Relaxed surfaces of BaMgSb (P4/nmm)

Miller indices refer to the conventional cell with roughly a = 4.7 Å, c = 9.0 Å. A slab's termination, or an adsorbate's site, needn't be the most stable one. Unless it was free, the lattice is the bulk crystal's, which may come from another functional.

A (001) slab (4 Ba, 4 Mg and 4 Sb atoms, net moment 3.5 μB), relaxed in r2SCAN:
12
Lattice="4.7901 0 0 0 4.7901 0 0 0 30.4916" pbc="T T F"
Ba 3.593 3.593 7.914
Sb 1.198 1.198 9.23
Mg 3.593 1.198 10.931
Mg 1.198 3.593 10.931
Sb 3.593 3.593 12.641
Ba 1.198 1.198 13.956
Ba 3.593 3.593 16.536
Sb 1.198 1.198 17.851
Mg 3.593 1.198 19.561
Mg 1.198 3.593 19.561
Sb 3.593 3.593 21.262
Ba 1.198 1.198 22.578

A (113) slab (10 Ba, 10 Mg and 10 Sb atoms, net moment 4.7 μB), relaxed in r2SCAN with the first 10 atoms held:
30
Lattice="6.7743 0 0 3.3871 13.3187 0 0 0 27.0089" pbc="T T F"
Sb 6.774 5.37 11.513
Ba 3.387 10.459 12.279
Ba 3.387 6.24 12.54
Sb 6.774 11.329 13.306
Mg 1.694 0.398 13.504
Mg 5.081 0.398 13.504
Sb 3.387 2.785 13.702
Ba 6.774 7.874 14.469
Ba 6.774 3.656 14.73
Sb 3.387 8.745 15.496
Ba 6.774 2.633 8.17
Sb 3.387 3.3 8.924
Mg 1.629 5.76 8.904
Mg 5.145 5.76 8.904
Sb 3.387 7.975 9.53
Ba 6.774 8.724 9.881
Ba 6.774 13.25 10.187
Sb 6.774 0.666 11.146
Mg 1.727 3.067 11.341
Mg 5.047 3.067 11.341
Mg 5.114 11.047 15.668
Mg 8.435 11.047 15.668
Sb 6.774 0.129 15.863
Ba 3.387 0.865 16.822
Ba 3.387 5.39 17.128
Sb 6.774 6.139 17.478
Mg 5.016 8.355 18.105
Mg 8.532 8.355 18.105
Sb 6.774 10.814 18.085
Ba 3.387 11.481 18.839
